Relaxed structures from a DFT study of TiCp(NH) adsorbed on N/Ti-terminated TiN(100)

They can include metastable forms and reference structures, such as a clean host or a free molecule. Learned potentials proposed many of the starting structures, and made any amorphous part.

A slab (C5H6N49Ti49, net moment 1.1 μB), relaxed in rev-vdW-DF2 with the first 48 atoms held:
109
Lattice="10.7848 0 0 -4.148 9.9552 0 0 0 25" pbc="T T F"
N 0.01 0 6
Ti 2.084 0.415 6
N 4.158 0.83 6
Ti 6.232 1.244 6
N 8.306 1.659 6
Ti -0.405 2.074 6
N 1.669 2.489 6
Ti 3.743 2.904 6
N 5.817 3.318 6
Ti 7.891 3.733 6
N -0.82 4.148 6
Ti 1.254 4.563 6
N 3.328 4.978 6
Ti 5.402 5.392 6
N 7.476 5.807 6
Ti -1.234 6.222 6
N 0.84 6.637 6
Ti 2.914 7.052 6
N 4.988 7.466 6
Ti 7.062 7.881 6
N -1.649 8.296 6
Ti 0.425 8.711 6
N 2.499 9.126 6
Ti 4.573 9.54 6
Ti 0.01 0 8.115
N 2.084 0.415 8.115
Ti 4.158 0.83 8.115
N 6.232 1.244 8.115
Ti 8.306 1.659 8.115
N -0.405 2.074 8.115
Ti 1.669 2.489 8.115
N 3.743 2.904 8.115
Ti 5.817 3.318 8.115
N 7.891 3.733 8.115
Ti -0.82 4.148 8.115
N 1.254 4.563 8.115
Ti 3.328 4.978 8.115
N 5.402 5.392 8.115
Ti 7.476 5.807 8.115
N -1.234 6.222 8.115
Ti 0.84 6.637 8.115
N 2.914 7.052 8.115
Ti 4.988 7.466 8.115
N 7.062 7.881 8.115
Ti -1.649 8.296 8.115
N 0.425 8.711 8.115
Ti 2.499 9.126 8.115
N 4.573 9.54 8.115
Ti 2.081 0.405 10.213
N 4.158 0.828 10.238
Ti 6.234 1.248 10.213
N 8.305 1.658 10.239
Ti -0.408 2.073 10.216
N 1.67 2.492 10.239
Ti 3.743 2.913 10.211
N 5.817 3.319 10.236
Ti 7.894 3.743 10.227
Ti 1.239 4.587 10.216
N 3.326 4.98 10.243
Ti 5.411 5.393 10.222
N 7.485 5.81 10.25
Ti 2.872 7.039 10.232
N 4.981 7.465 10.242
Ti 7.08 7.873 10.227
Ti 0.417 8.683 10.213
N 2.498 9.125 10.242
Ti 4.579 9.541 10.21
N -4.139 9.951 10.238
N -0.819 4.148 10.253
Ti -1.211 6.228 10.334
N 0.84 6.636 10.261
N -1.647 8.293 10.252
Ti 10.782 0.001 12.231
Ti 4.17 0.847 12.223
Ti 8.293 1.647 12.231
Ti 1.685 2.478 12.225
Ti 5.814 3.304 12.227
Ti 3.333 4.966 12.232
Ti 4.973 7.481 12.226
Ti 2.494 9.136 12.231
Ti -0.803 4.066 12.274
N 1.272 4.53 12.331
Ti 7.411 5.794 12.277
Ti -1.66 8.376 12.275
N 0.431 8.748 12.329
N 2.085 0.422 12.387
N 6.23 1.243 12.384
N -0.404 2.064 12.389
N 3.742 2.903 12.38
N 7.881 3.716 12.379
N 5.393 5.389 12.382
N -1.237 6.219 12.426
N 2.935 7.058 12.39
N 7.046 7.89 12.379
N 4.57 9.541 12.38
Ti 0.893 6.646 12.464
Ti -1.124 6.245 14.402
N 0.68 6.61 14.499
H 6.589 5.572 14.598
H 1.467 6.77 15.132
C 7.478 5.775 15.203
H 7.374 7.995 15.507
H 8.32 3.724 15.554
C -2.929 7.046 15.731
C 8.356 4.792 15.753
C -1.528 5.456 16.624
C -1.835 6.843 16.609
H -1.298 7.62 17.147
H -0.716 4.989 17.176

A slab (C5H6N49Ti49, net moment 1.1 μB), relaxed in rev-vdW-DF2 with the first 48 atoms held:
109
Lattice="10.7848 0 0 -4.148 9.9552 0 0 0 25" pbc="T T F"
N 0.01 0 6
Ti 2.084 0.415 6
N 4.158 0.83 6
Ti 6.232 1.244 6
N 8.306 1.659 6
Ti -0.405 2.074 6
N 1.669 2.489 6
Ti 3.743 2.904 6
N 5.817 3.318 6
Ti 7.891 3.733 6
N -0.82 4.148 6
Ti 1.254 4.563 6
N 3.328 4.978 6
Ti 5.402 5.392 6
N 7.476 5.807 6
Ti -1.234 6.222 6
N 0.84 6.637 6
Ti 2.914 7.052 6
N 4.988 7.466 6
Ti 7.062 7.881 6
N -1.649 8.296 6
Ti 0.425 8.711 6
N 2.499 9.126 6
Ti 4.573 9.54 6
Ti 0.01 0 8.115
N 2.084 0.415 8.115
Ti 4.158 0.83 8.115
N 6.232 1.244 8.115
Ti 8.306 1.659 8.115
N -0.405 2.074 8.115
Ti 1.669 2.489 8.115
N 3.743 2.904 8.115
Ti 5.817 3.318 8.115
N 7.891 3.733 8.115
Ti -0.82 4.148 8.115
N 1.254 4.563 8.115
Ti 3.328 4.978 8.115
N 5.402 5.392 8.115
Ti 7.476 5.807 8.115
N -1.234 6.222 8.115
Ti 0.84 6.637 8.115
N 2.914 7.052 8.115
Ti 4.988 7.466 8.115
N 7.062 7.881 8.115
Ti -1.649 8.296 8.115
N 0.425 8.711 8.115
Ti 2.499 9.126 8.115
N 4.573 9.54 8.115
Ti 2.081 0.405 10.227
N 4.158 0.829 10.236
Ti 6.232 1.234 10.211
N 8.305 1.656 10.239
Ti -0.402 2.075 10.216
N 1.67 2.49 10.239
Ti 3.741 2.9 10.213
N 5.817 3.32 10.238
Ti 7.895 3.743 10.213
N -0.819 4.152 10.238
Ti 1.248 4.562 10.21
N 3.329 4.978 10.242
Ti 5.41 5.42 10.213
Ti -1.253 6.229 10.227
N 0.847 6.638 10.242
Ti 2.955 7.064 10.232
N -1.657 8.293 10.25
Ti 0.416 8.71 10.222
N 2.501 9.123 10.243
Ti 4.588 9.517 10.216
N 0.009 0 10.253
N 7.475 5.81 10.252
N 4.987 7.467 10.261
Ti 7.039 7.875 10.334
Ti 4.161 0.844 12.227
Ti 8.29 1.67 12.225
Ti 1.682 2.501 12.23
Ti 5.805 3.301 12.223
Ti -0.806 4.147 12.231
Ti 3.333 4.967 12.231
Ti 0.854 6.622 12.225
Ti 2.495 9.137 12.232
Ti -0.006 0.082 12.274
N 5.396 5.355 12.329
Ti 7.487 5.727 12.275
Ti -1.584 8.308 12.277
N 4.555 9.573 12.331
N 2.094 0.431 12.379
N 6.233 1.245 12.38
N -0.405 2.084 12.389
N 3.745 2.904 12.384
N 7.89 3.726 12.387
N 1.258 4.562 12.38
N -1.219 6.212 12.379
N 2.892 7.045 12.39
N 7.064 7.884 12.425
N 0.435 8.714 12.381
Ti 4.934 7.457 12.464
Ti 6.951 7.862 14.401
N 5.147 7.494 14.499
H -0.746 8.455 14.597
H 4.361 7.333 15.133
C -1.643 8.292 15.202
H 1.722 0.418 15.503
H -1.606 6.076 15.556
C -2.493 9.311 15.728
C -2.061 7.043 15.755
C 7.634 7.298 16.624
C -3.418 8.694 16.607
H 6.566 9.196 17.144
H 7.072 6.549 17.177
